Relaxed structures: Pnnm Zr2Se(010) on I41/amd YVO4(100)

2 cells of Zr2Se(010) on 2 of YVO4(100), with [001] along [010]; the film is strained by −0.7% and −1.8% in the plane and +1.4% along its normal. The learned potential PET-MAD placed the film on the substrate, for up to three pairs of terminations. DFT then relaxed up to 6 Å on each side of the interface, with the rest of the substrate held and the rest of the film rigid, and the same atoms of each slab alone.

The interface (96 O, 24 Se, 24 V, 24 Y and 48 Zr atoms), relaxed in r2SCAN+rVV10:
216
Lattice="0 7.1039 0 -12.5675 0 0 0 0 50.4" pbc="T T F"
O -6.686 0.001 7.064
O -0.403 0.001 7.064
O -7.448 3.547 7.062
O -1.164 3.547 7.062
O -8.986 1.297 8.197
O -2.703 1.297 8.197
O -11.431 2.249 8.196
O -5.147 2.249 8.196
V -6.292 3.55 8.249
V -0.008 3.55 8.249
O -11.432 4.851 8.191
O -5.148 4.851 8.191
O -8.983 5.801 8.195
O -2.7 5.801 8.195
V -7.842 7.101 8.251
V -1.558 7.101 8.251
Y -9.385 3.549 8.388
Y -3.102 3.549 8.388
Y -11.033 7.101 8.387
Y -4.75 7.101 8.387
O -7.35 3.552 9.627
O -1.067 3.552 9.627
O -6.783 7.098 9.628
O -0.499 7.098 9.628
O -9.89 3.553 10.564
O -3.606 3.553 10.564
O -10.529 7.1 10.566
O -4.245 7.1 10.566
V -9.428 0 11.876
V -3.144 0 11.876
O -8.339 1.308 11.879
O -2.055 1.308 11.879
O -12.079 2.243 11.879
O -5.795 2.243 11.879
V -10.992 3.552 11.875
Y -7.84 3.552 11.851
V -4.708 3.552 11.875
Y -1.556 3.552 11.851
O -12.083 4.859 11.881
O -5.799 4.859 11.881
O -8.339 5.795 11.884
O -2.055 5.795 11.884
Y -6.295 7.103 11.853
Y -0.011 7.103 11.853
O -10.52 0 13.181
O -4.236 0 13.181
O -9.902 3.552 13.181
O -3.618 3.552 13.181
O -6.76 0 14.106
O -0.477 0 14.106
O -7.378 3.552 14.106
O -1.094 3.552 14.106
Y -10.996 0 15.42
V -7.855 0 15.42
Y -4.713 0 15.42
V -1.571 0 15.42
O -8.949 1.313 15.42
O -2.665 1.313 15.42
O -11.473 2.239 15.42
O -5.189 2.239 15.42
Y -9.426 3.552 15.42
V -6.284 3.552 15.42
Y -3.142 3.552 15.42
V 0 3.552 15.42
O -11.473 4.865 15.42
O -5.189 4.865 15.42
O -8.949 5.79 15.42
O -2.665 5.79 15.42
O -6.76 0 16.733
O -0.477 0 16.733
O -7.378 3.552 16.733
O -1.094 3.552 16.733
O -10.52 0 17.658
O -4.236 0 17.658
O -9.902 3.552 17.658
O -3.618 3.552 17.658
V -9.426 0 18.971
Y -6.284 0 18.971
V -3.142 0 18.971
Y 0 0 18.971
O -8.331 1.313 18.971
O -2.048 1.313 18.971
O -12.091 2.239 18.971
O -5.807 2.239 18.971
V -10.996 3.552 18.971
Y -7.855 3.552 18.971
V -4.713 3.552 18.971
Y -1.571 3.552 18.971
O -12.091 4.865 18.971
O -5.807 4.865 18.971
O -8.331 5.79 18.971
O -2.048 5.79 18.971
O -10.52 0 20.285
O -4.236 0 20.285
O -9.902 3.552 20.285
O -3.618 3.552 20.285
O -6.76 0 21.21
O -0.477 0 21.21
O -7.378 3.552 21.21
O -1.094 3.552 21.21
Y -4.647 0.076 22.436
O -2.629 5.786 22.402
O -2.607 1.322 22.532
O -11.48 2.186 22.514
O -5.14 2.248 22.506
V -12.564 3.519 22.497
Y -9.466 3.491 22.54
V -6.27 3.523 22.481
Y -3.135 3.56 22.528
O -8.966 5.732 22.513
V -7.839 7.021 22.537
Y -10.954 7.059 22.548
V -1.544 7.083 22.525
O -11.439 4.812 22.562
O -5.196 4.902 22.647
O -8.911 1.261 22.655
O -1.161 3.574 23.769
O -0.398 6.993 23.841
O -7.286 3.582 23.911
O -6.787 6.889 23.877
O -4.063 6.86 24.556
O -9.897 3.063 24.844
O -3.806 3.771 24.817
Y -5.511 5.315 24.956
O -10.335 6.952 25.182
Y -1.701 3.917 25.827
O -12.385 2.092 25.93
Y -7.911 2.665 25.854
O -12.02 4.706 25.955
Y -12.534 6.936 25.987
O -5.674 1.339 26.085
V -11.11 3.208 26.11
V -3.765 0.481 26.209
V -4.427 2.679 26.296
O -2.599 1.95 26.447
O -6.146 3.83 26.442
O -2.094 6.15 26.393
V -9.328 6.415 26.492
O -8.644 4.766 26.691
O -8.049 0.639 26.961
O -4.889 6.166 27.18
O -3.575 4.048 27.567
O -10.199 2.632 27.652
O -10.521 6.298 27.944
Zr -5.875 0.738 28.076
Zr -5.596 4.37 28.343
Zr -2.892 5.978 28.371
Se -0.813 0.708 28.633
Zr -2.979 2.284 28.631
Se -0.812 4.21 28.604
Zr -9.285 0.833 28.808
Zr -9.301 4.377 28.782
Se -7.272 2.584 29.615
Se -7.311 6.07 29.658
Zr -11.749 2.521 29.808
Zr -11.696 6.026 29.762
Se -4.209 0.631 30.385
Se -4.131 4.231 30.541
Zr -1.528 0.675 31.256
Zr -1.509 4.222 31.253
Zr -9.233 2.491 31.636
Zr -6.623 0.732 31.743
Zr -6.609 4.279 31.737
Zr -9.229 6.057 31.685
Se -11.308 0.711 31.818
Se -11.288 4.271 31.816
Zr -3.831 2.442 32.593
Zr -3.835 6.042 32.605
Zr -0.07 2.482 33.413
Zr -0.083 6.031 33.406
Zr -9.792 0.694 34.213
Se -5.147 0.711 34.245
Zr -9.792 4.246 34.213
Se -5.147 4.263 34.245
Zr -7.215 2.497 34.275
Zr -7.215 6.049 34.275
Zr -2.364 0.687 34.776
Zr -2.364 4.239 34.776
Se -12.226 0.708 35.415
Se -12.226 4.26 35.415
Zr -4.498 2.469 36.241
Zr -4.498 6.021 36.241
Se -9.244 2.466 36.302
Se -9.244 6.018 36.302
Zr -7.26 0.699 36.945
Zr -7.26 4.251 36.945
Zr -0.976 2.478 37.045
Zr -0.976 6.03 37.045
Zr -10.777 0.685 37.744
Se -2.961 0.695 37.684
Zr -10.777 4.237 37.744
Se -2.961 4.247 37.684
Se -5.942 2.471 38.541
Se -5.942 6.023 38.541
Zr -8.646 2.466 39.173
Zr -8.646 6.018 39.173
Zr -0.939 0.692 39.742
Se -11.44 2.466 39.715
Zr -0.939 4.244 39.742
Se -11.44 6.018 39.715
Zr -3.529 2.469 39.799
Zr -3.529 6.021 39.799
Zr -6.354 0.692 40.593
Zr -6.354 4.244 40.593
Zr -10.085 0.688 41.311
Zr -10.085 4.239 41.311
Zr -3.006 0.693 42.224
Zr -0.373 2.467 42.173
Zr -3.006 4.245 42.224
Zr -0.373 6.019 42.173
Se -5.107 2.47 42.333
Se -5.107 6.022 42.333
Zr -7.914 2.468 42.587
Zr -7.914 6.02 42.587
Se -10.496 2.467 43.367
Se -10.496 6.019 43.367

The strained slab of Pnnm Zr2Se(010) alone (24 Se and 48 Zr atoms), relaxed in r2SCAN+rVV10:
72
Lattice="0 7.1039 0 -12.5675 0 0 0 0 28.8" pbc="T T F"
Se -1.133 0.654 6.815
Se -1.133 4.206 6.815
Zr -5.702 0.656 6.956
Zr -5.702 4.208 6.956
Zr -3.12 2.431 7.476
Zr -3.12 5.983 7.476
Zr -9.507 0.655 7.862
Zr -9.507 4.207 7.862
Zr -12.099 2.43 8.221
Zr -12.099 5.982 8.221
Se -7.363 2.433 8.259
Se -7.363 5.985 8.259
Se -4.3 0.655 9.174
Se -4.3 4.207 9.174
Zr -1.559 0.653 9.74
Zr -1.559 4.205 9.74
Se -11.332 0.653 10.183
Se -11.332 4.205 10.183
Zr -9.31 2.429 10.299
Zr -9.31 5.981 10.299
Zr -6.712 0.661 10.374
Zr -6.712 4.213 10.374
Zr -3.796 2.431 11.191
Zr -3.796 5.983 11.191
Zr -0.044 2.429 11.911
Zr -0.044 5.981 11.911
Zr -9.774 0.646 12.793
Se -5.129 0.663 12.826
Zr -9.774 4.198 12.793
Se -5.129 4.215 12.826
Zr -7.196 2.448 12.856
Zr -7.196 6 12.856
Zr -2.345 0.638 13.357
Zr -2.345 4.19 13.357
Se -12.207 0.66 13.996
Se -12.207 4.212 13.996
Zr -4.479 2.421 14.822
Zr -4.479 5.973 14.822
Se -9.225 2.417 14.883
Se -9.225 5.969 14.883
Zr -7.242 0.65 15.525
Zr -7.242 4.202 15.525
Zr -0.957 2.429 15.626
Zr -0.957 5.981 15.626
Zr -10.758 0.637 16.325
Se -2.942 0.646 16.265
Zr -10.758 4.189 16.325
Se -2.942 4.198 16.265
Se -5.923 2.423 17.122
Se -5.923 5.975 17.122
Zr -8.627 2.417 17.754
Zr -8.627 5.969 17.754
Zr -0.92 0.643 18.323
Se -11.422 2.418 18.296
Zr -0.92 4.195 18.323
Se -11.422 5.97 18.296
Zr -3.51 2.421 18.38
Zr -3.51 5.973 18.38
Zr -6.335 0.643 19.174
Zr -6.335 4.195 19.174
Zr -10.066 0.639 19.892
Zr -10.066 4.191 19.892
Zr -2.988 0.644 20.805
Zr -0.354 2.418 20.754
Zr -2.988 4.196 20.805
Zr -0.354 5.97 20.754
Se -5.088 2.421 20.914
Se -5.088 5.973 20.914
Zr -7.895 2.419 21.168
Zr -7.895 5.971 21.168
Se -10.478 2.419 21.948
Se -10.478 5.971 21.948

The interface (96 O, 24 Se, 24 V, 24 Y and 48 Zr atoms), relaxed in r2SCAN+rVV10:
216
Lattice="0 7.1039 0 -12.5675 0 0 0 0 50.4" pbc="T T F"
O -6.686 0.001 6.962
O -0.403 0.001 6.962
O -7.448 3.547 6.961
O -1.164 3.547 6.961
O -8.986 1.297 8.095
O -2.703 1.297 8.095
O -11.431 2.249 8.094
O -5.147 2.249 8.094
V -6.292 3.55 8.147
V -0.008 3.55 8.147
O -11.432 4.851 8.089
O -5.148 4.851 8.089
O -8.983 5.801 8.093
O -2.7 5.801 8.093
V -7.842 7.101 8.149
V -1.558 7.101 8.149
Y -9.385 3.549 8.286
Y -3.102 3.549 8.286
Y -11.033 7.101 8.285
Y -4.75 7.101 8.285
O -7.35 3.552 9.525
O -1.067 3.552 9.525
O -6.783 7.098 9.526
O -0.499 7.098 9.526
O -9.89 3.553 10.462
O -3.606 3.553 10.462
O -10.529 7.1 10.464
O -4.245 7.1 10.464
Y -7.84 3.552 11.749
Y -1.556 3.552 11.749
V -9.428 0 11.774
V -3.144 0 11.774
O -8.339 1.308 11.777
O -2.055 1.308 11.777
O -12.079 2.243 11.778
O -5.795 2.243 11.778
V -10.992 3.552 11.773
V -4.708 3.552 11.773
O -12.083 4.859 11.779
O -5.799 4.859 11.779
O -8.339 5.795 11.782
O -2.055 5.795 11.782
Y -6.295 7.103 11.751
Y -0.011 7.103 11.751
O -10.52 0 13.079
O -4.236 0 13.079
O -9.902 3.552 13.079
O -3.618 3.552 13.079
O -6.76 0 14.004
O -0.477 0 14.004
O -7.378 3.552 14.004
O -1.094 3.552 14.004
Y -10.996 0 15.318
V -7.855 0 15.318
Y -4.713 0 15.318
V -1.571 0 15.318
O -8.949 1.313 15.318
O -2.665 1.313 15.318
O -11.473 2.239 15.318
O -5.189 2.239 15.318
Y -9.426 3.552 15.318
V -6.284 3.552 15.318
Y -3.142 3.552 15.318
V 0 3.552 15.318
O -11.473 4.865 15.318
O -5.189 4.865 15.318
O -8.949 5.79 15.318
O -2.665 5.79 15.318
O -6.76 0 16.631
O -0.477 0 16.631
O -7.378 3.552 16.631
O -1.094 3.552 16.631
O -10.52 0 17.556
O -4.236 0 17.556
O -9.902 3.552 17.556
O -3.618 3.552 17.556
V -9.426 0 18.87
Y -6.284 0 18.87
V -3.142 0 18.87
Y 0 0 18.87
O -8.331 1.313 18.87
O -2.048 1.313 18.87
O -12.091 2.239 18.87
O -5.807 2.239 18.87
V -10.996 3.552 18.87
Y -7.855 3.552 18.87
V -4.713 3.552 18.87
Y -1.571 3.552 18.87
O -12.091 4.865 18.87
O -5.807 4.865 18.87
O -8.331 5.79 18.87
O -2.048 5.79 18.87
O -10.52 0 20.183
O -4.236 0 20.183
O -9.902 3.552 20.183
O -3.618 3.552 20.183
O -6.76 0 21.108
O -0.477 0 21.108
O -7.378 3.552 21.108
O -1.094 3.552 21.108
Y -10.961 0.01 22.371
V -7.851 0.007 22.442
Y -4.708 0.002 22.383
V -1.547 0.004 22.421
O -2.642 1.308 22.424
O -5.203 2.236 22.404
V -12.539 3.56 22.393
V -6.282 3.558 22.406
Y -3.128 3.554 22.355
O -5.193 4.871 22.386
O -2.637 5.801 22.436
O -8.958 1.312 22.472
O -11.437 2.249 22.468
O -11.441 4.873 22.454
O -8.967 5.813 22.472
Y -9.433 3.563 22.552
O -0.332 0.01 23.673
O -7.374 3.579 23.739
O -1.094 3.563 23.669
O -6.826 7.103 23.809
O -3.633 3.547 24.541
O -4.297 7.096 24.6
O -9.752 3.607 24.981
O -10.393 0.084 25.431
O -2.048 1.323 25.697
V -3.126 0.007 25.83
Y -0.009 0.024 25.816
V -4.743 3.536 25.824
Y -1.579 3.549 25.789
O -2.06 5.782 25.8
O -5.878 2.251 25.875
O -12.11 4.88 25.928
O -5.783 4.884 25.891
Y -6.265 0.019 26.001
O -12.116 2.286 26.037
Y -7.841 3.611 25.979
V -11.052 3.598 26.281
V -9.395 0 26.826
O -8.001 5.832 26.846
O -8.196 1.383 26.856
O -3.613 3.472 27.139
O -4.258 0.053 27.188
O -9.286 3.609 27.841
O -10.392 5.889 28.037
Se -0.965 0.265 28.505
Se -0.939 3.839 28.555
Zr -8.481 1.957 28.971
Zr -8.409 5.451 28.988
Zr -3.578 0.292 29.153
Zr -3.536 3.73 29.188
Zr -10.989 3.959 29.197
Zr -10.968 0.21 29.425
Se -6.315 3.743 29.39
Se -6.399 0.202 29.452
Zr -1.281 2.027 30.505
Zr -1.304 5.605 30.519
Zr -5.136 5.561 31.143
Zr -5.161 2.004 31.153
Zr -7.964 0.233 31.86
Zr -10.455 2.055 31.874
Zr -7.92 3.79 31.851
Zr -10.472 5.569 31.89
Se -12.488 0.261 32.055
Se -12.519 3.805 32.066
Zr -2.8 0.246 32.558
Zr -2.802 3.796 32.559
Se -5.543 0.227 33.163
Se -5.53 3.793 33.164
Se -8.488 2.029 34.02
Zr -0.669 2.021 33.964
Se -8.488 5.581 34.02
Zr -0.669 5.572 33.964
Zr -10.473 0.243 34.659
Zr -10.473 3.795 34.659
Zr -4.192 2.017 34.768
Zr -4.192 5.569 34.768
Se -2.204 0.249 35.404
Se -2.204 3.801 35.404
Zr -6.955 0.251 35.457
Zr -6.955 3.803 35.457
Se -11.787 2.012 36.294
Se -11.787 5.564 36.294
Zr -9.079 2.029 36.93
Zr -9.079 5.581 36.93
Zr -4.23 0.221 37.433
Zr -4.23 3.772 37.433
Se -6.298 2.012 37.454
Zr -1.656 2.02 37.496
Se -6.298 5.564 37.454
Zr -1.656 5.572 37.496
Zr -11.329 0.222 38.331
Zr -11.329 3.774 38.331
Zr -7.648 0.237 39.058
Zr -7.648 3.789 39.058
Zr -2.108 0.233 39.935
Zr -4.705 2.003 39.934
Zr -2.108 3.785 39.935
Zr -4.705 5.555 39.934
Se -0.076 2.007 40.083
Se -0.076 5.559 40.083
Zr -9.848 2.006 40.502
Zr -9.848 5.558 40.502
Se -7.134 2.013 41.058
Se -7.134 5.565 41.058
Zr -11.865 0.228 42.026
Zr -11.865 3.779 42.026
Se -4.004 0.231 42.089
Se -4.004 3.783 42.089
Zr -1.918 2.003 42.31
Zr -1.918 5.555 42.31
Zr -8.358 0.234 42.702
Zr -8.358 3.786 42.702
Zr -5.738 2.007 43.238
Zr -5.738 5.559 43.238
Se -10.303 2.008 43.437
Se -10.303 5.56 43.437

The strained slab of Pnnm Zr2Se(010) alone (24 Se and 48 Zr atoms), relaxed in r2SCAN+rVV10:
72
Lattice="0 7.1039 0 -12.5675 0 0 0 0 28.8" pbc="T T F"
Se -0.875 0.31 6.837
Se -0.875 3.873 6.838
Zr -3.447 0.424 7.639
Zr -3.447 3.759 7.645
Se -6.237 0.314 7.796
Se -6.238 3.869 7.798
Zr -8.379 2.092 7.964
Zr -8.366 5.644 7.958
Zr -10.996 0.279 8.05
Zr -10.996 3.905 8.05
Zr -1.25 2.091 8.882
Zr -1.311 5.643 8.883
Zr -5.086 2.09 9.606
Zr -5.028 5.643 9.587
Zr -7.897 0.319 10.43
Zr -7.897 3.869 10.43
Se -12.532 0.31 10.518
Zr -10.478 2.091 10.479
Se -12.532 3.872 10.518
Zr -10.482 5.643 10.502
Zr -2.762 0.319 11.008
Zr -2.762 3.864 11.008
Se -5.463 0.306 11.642
Se -5.463 3.873 11.642
Se -8.444 2.099 12.533
Zr -0.625 2.091 12.478
Zr -0.625 5.643 12.478
Se -8.444 5.651 12.533
Zr -10.428 0.314 13.173
Zr -10.428 3.866 13.173
Zr -4.148 2.087 13.281
Zr -4.148 5.639 13.281
Se -2.16 0.32 13.918
Se -2.16 3.872 13.918
Zr -6.91 0.322 13.97
Zr -6.91 3.874 13.97
Se -11.743 2.083 14.808
Se -11.743 5.635 14.808
Zr -9.034 2.099 15.443
Zr -9.034 5.652 15.443
Zr -4.186 0.291 15.947
Zr -4.186 3.843 15.947
Se -6.254 2.082 15.968
Zr -1.611 2.09 16.01
Se -6.254 5.634 15.968
Zr -1.611 5.642 16.01
Zr -11.284 0.292 16.844
Zr -11.284 3.844 16.844
Zr -7.603 0.308 17.572
Zr -7.603 3.859 17.572
Zr -2.063 0.303 18.448
Zr -4.661 2.074 18.448
Zr -2.063 3.855 18.448
Zr -4.661 5.625 18.448
Se -0.032 2.077 18.596
Se -0.032 5.629 18.596
Zr -9.803 2.077 19.016
Zr -9.803 5.629 19.016
Se -7.089 2.083 19.572
Se -7.089 5.635 19.572
Zr -11.82 0.298 20.54
Zr -11.82 3.85 20.54
Se -3.959 0.301 20.602
Se -3.959 3.853 20.602
Zr -1.873 2.074 20.823
Zr -1.873 5.625 20.823
Zr -8.313 0.305 21.216
Zr -8.313 3.857 21.216
Zr -5.694 2.078 21.752
Zr -5.694 5.63 21.752
Se -10.258 2.079 21.951
Se -10.258 5.631 21.951

The interface (96 O, 24 Se, 24 V, 24 Y and 48 Zr atoms), relaxed in r2SCAN+rVV10:
216
Lattice="0 7.1039 0 -12.5675 0 0 0 0 51.84" pbc="T T F"
O -6.686 0.001 6.649
O -0.403 0.001 6.649
O -7.448 3.547 6.648
O -1.164 3.547 6.648
O -8.986 1.297 7.783
O -2.703 1.297 7.783
O -11.431 2.249 7.782
O -5.147 2.249 7.782
V -6.292 3.55 7.834
V -0.008 3.55 7.834
O -11.432 4.851 7.777
O -5.148 4.851 7.777
O -8.983 5.801 7.78
O -2.7 5.801 7.78
V -7.842 7.101 7.837
V -1.558 7.101 7.837
Y -9.385 3.549 7.973
Y -3.102 3.549 7.973
Y -11.033 7.101 7.973
Y -4.75 7.101 7.973
O -7.35 3.552 9.212
O -1.067 3.552 9.212
O -6.783 7.098 9.213
O -0.499 7.098 9.213
O -9.89 3.553 10.15
O -3.606 3.553 10.15
O -10.529 7.1 10.151
O -4.245 7.1 10.151
Y -7.84 3.552 11.436
Y -1.556 3.552 11.436
Y -6.295 7.103 11.438
Y -0.011 7.103 11.438
V -9.428 0 11.462
V -3.144 0 11.462
O -8.339 1.308 11.465
O -2.055 1.308 11.465
O -12.079 2.243 11.465
O -5.795 2.243 11.465
V -10.992 3.552 11.461
V -4.708 3.552 11.461
O -12.083 4.859 11.466
O -5.799 4.859 11.466
O -8.339 5.795 11.47
O -2.055 5.795 11.47
O -10.52 0 12.767
O -4.236 0 12.767
O -9.902 3.552 12.767
O -3.618 3.552 12.767
O -6.76 0 13.692
O -0.477 0 13.692
O -7.378 3.552 13.692
O -1.094 3.552 13.692
Y -10.996 0 15.005
V -7.855 0 15.005
Y -4.713 0 15.005
V -1.571 0 15.005
O -8.949 1.313 15.005
O -2.665 1.313 15.005
O -11.473 2.239 15.005
O -5.189 2.239 15.005
Y -9.426 3.552 15.005
V -6.284 3.552 15.005
Y -3.142 3.552 15.005
V 0 3.552 15.005
O -11.473 4.865 15.005
O -5.189 4.865 15.005
O -8.949 5.79 15.005
O -2.665 5.79 15.005
O -6.76 0 16.319
O -0.477 0 16.319
O -7.378 3.552 16.319
O -1.094 3.552 16.319
O -10.52 0 17.244
O -4.236 0 17.244
O -9.902 3.552 17.244
O -3.618 3.552 17.244
V -9.426 0 18.557
Y -6.284 0 18.557
V -3.142 0 18.557
Y 0 0 18.557
O -8.331 1.313 18.557
O -2.048 1.313 18.557
O -12.091 2.239 18.557
O -5.807 2.239 18.557
V -10.996 3.552 18.557
Y -7.855 3.552 18.557
V -4.713 3.552 18.557
Y -1.571 3.552 18.557
O -12.091 4.865 18.557
O -5.807 4.865 18.557
O -8.331 5.79 18.557
O -2.048 5.79 18.557
O -10.52 0 19.87
O -4.236 0 19.87
O -9.902 3.552 19.87
O -3.618 3.552 19.87
O -6.76 0 20.796
O -0.477 0 20.796
O -7.378 3.552 20.796
O -1.094 3.552 20.796
Y -10.993 0 22.131
V -7.868 0 22.08
Y -4.707 0 22.082
V -1.58 0 22.096
O -8.969 1.307 22.132
O -2.663 1.314 22.094
O -11.468 2.24 22.121
O -5.193 2.248 22.128
V -12.558 3.552 22.102
Y -9.45 3.552 22.128
V -6.295 3.552 22.101
Y -3.144 3.552 22.088
O -11.468 4.865 22.121
O -5.193 4.856 22.128
O -8.969 5.798 22.132
O -2.663 5.79 22.094
O -6.71 0.001 23.341
O -7.453 3.553 23.378
O -0.509 0.001 23.452
O -1.041 3.553 23.46
O -4.184 0.001 24.341
O -3.465 3.554 24.363
O -10.664 0.003 24.496
O -9.973 3.553 24.501
O -8.313 1.31 25.434
O -5.819 2.244 25.418
O -5.82 4.864 25.418
O -8.314 5.798 25.434
Y -6.281 0.002 25.456
Y -7.866 3.554 25.541
V -4.737 3.554 25.517
Y -0.07 0.003 25.606
Y -1.525 3.554 25.604
V -9.38 0.002 25.656
V -3.166 0.002 25.719
O -2.029 1.32 25.82
O -2.029 5.789 25.821
O -12.102 2.239 25.927
V -10.967 3.554 25.904
O -12.101 4.87 25.926
O -4.407 0.003 26.956
O -3.925 3.555 27.054
O -9.764 3.555 27.177
O -9.992 0.003 27.27
Se -7.192 1.773 28.135
Se -7.192 5.337 28.135
Zr -5.233 3.555 28.744
Zr -5.299 0.004 28.84
Zr -8.996 0.003 29.175
Zr -8.948 3.555 29.193
Se -3.777 1.786 30.168
Se -3.777 5.327 30.168
Zr -6.619 1.793 30.89
Zr -6.619 5.317 30.889
Zr -11.516 3.556 31.238
Zr -11.523 0.004 31.256
Se -9.411 1.776 31.272
Se -9.411 5.333 31.272
Zr -1.452 1.779 31.489
Zr -1.453 5.335 31.488
Zr -4.348 0.005 32.211
Zr -4.336 3.557 32.213
Zr -8.11 0.001 32.966
Zr -8.112 3.552 32.959
Zr -10.939 1.782 33.766
Zr -10.939 5.335 33.766
Zr -0.971 0.005 33.88
Se -3.027 1.781 33.88
Zr -0.97 3.557 33.876
Se -3.027 5.333 33.88
Zr -5.804 1.785 34.374
Zr -5.804 5.337 34.374
Se -8.511 1.769 35.009
Se -8.511 5.321 35.009
Zr -3.68 0.005 35.842
Zr -3.68 3.557 35.842
Se -11.499 0.013 35.898
Se -11.499 3.565 35.898
Zr -0.916 1.78 36.537
Zr -0.916 5.332 36.537
Zr -7.203 0.001 36.646
Zr -7.203 3.553 36.646
Zr -9.965 1.788 37.335
Se -5.215 1.786 37.282
Zr -9.965 5.34 37.335
Se -5.215 5.338 37.282
Se -2.231 3.549 38.172
Se -2.231 7.1 38.172
Zr -12.09 0.013 38.807
Zr -12.09 3.565 38.807
Se -9.316 0.011 39.333
Zr -7.245 1.783 39.326
Se -9.316 3.563 39.333
Zr -7.245 5.335 39.326
Zr -4.675 0.005 39.356
Zr -4.675 3.557 39.356
Zr -1.78 1.778 40.177
Zr -1.78 5.33 40.177
Zr -10.636 1.785 41.018
Zr -10.636 5.337 41.018
Zr -7.767 0.011 41.738
Zr -7.767 3.563 41.738
Se -3.154 0.005 41.803
Se -3.154 3.557 41.803
Zr -5.25 1.781 41.857
Zr -5.25 5.333 41.857
Zr -0.322 0.006 42.283
Zr -0.322 3.558 42.283
Se -10.087 0.009 43.136
Se -10.087 3.561 43.136
Zr -2.368 1.783 43.688
Zr -2.368 5.335 43.688
Zr -11.731 1.786 44.331
Zr -11.731 5.338 44.331
Se -1.009 0.009 45.206
Se -1.009 3.561 45.206

The strained slab of Pnnm Zr2Se(010) alone (24 Se and 48 Zr atoms), relaxed in r2SCAN+rVV10:
72
Lattice="0 7.1039 0 -12.5675 0 0 0 0 30.24" pbc="T T F"
Se -7.363 1.781 6.527
Se -7.362 5.33 6.527
Zr -5.452 0.005 7.303
Zr -5.45 3.556 7.301
Zr -8.766 0.003 8.04
Zr -8.773 3.555 8.039
Se -3.838 1.781 8.582
Se -3.838 5.333 8.582
Zr -6.656 1.781 9.372
Zr -6.656 5.33 9.372
Zr -11.539 0.004 9.731
Zr -11.545 3.556 9.749
Se -9.46 1.779 9.966
Zr -1.514 1.774 9.992
Se -9.46 5.331 9.966
Zr -1.514 5.341 9.992
Zr -4.391 0.006 10.686
Zr -4.391 3.558 10.686
Zr -8.108 0.001 11.532
Zr -8.108 3.553 11.533
Zr -10.993 1.782 12.328
Zr -10.994 5.336 12.328
Zr -1.034 0.006 12.408
Se -3.089 1.782 12.382
Zr -1.033 3.558 12.402
Se -3.089 5.334 12.382
Zr -5.846 1.785 12.905
Zr -5.846 5.337 12.905
Se -8.554 1.769 13.54
Se -8.554 5.321 13.54
Se -11.541 0.013 14.428
Zr -3.722 0.005 14.373
Se -11.541 3.566 14.428
Zr -3.722 3.557 14.373
Zr -0.958 1.78 15.068
Zr -0.958 5.332 15.068
Zr -7.245 0.002 15.177
Zr -7.245 3.554 15.177
Se -5.257 1.786 15.813
Se -5.257 5.338 15.813
Zr -10.008 1.788 15.866
Zr -10.008 5.34 15.866
Se -2.273 3.549 16.703
Se -2.273 7.101 16.703
Zr -12.132 0.014 17.338
Zr -12.132 3.566 17.338
Se -9.358 0.011 17.863
Zr -4.717 0.005 17.887
Zr -7.287 1.784 17.857
Se -9.358 3.563 17.863
Zr -4.717 3.557 17.887
Zr -7.287 5.336 17.857
Zr -1.822 1.779 18.707
Zr -1.822 5.331 18.707
Zr -10.679 1.786 19.549
Zr -10.679 5.338 19.549
Zr -7.809 0.011 20.268
Se -3.196 0.006 20.334
Zr -7.809 3.563 20.268
Se -3.196 3.558 20.334
Zr -5.292 1.781 20.388
Zr -5.292 5.333 20.388
Zr -0.365 0.006 20.813
Zr -0.365 3.558 20.813
Se -10.129 0.009 21.667
Se -10.129 3.561 21.667
Zr -2.41 1.783 22.219
Zr -2.41 5.335 22.219
Zr -11.773 1.786 22.862
Zr -11.773 5.338 22.862
Se -1.051 0.01 23.737
Se -1.051 3.562 23.737
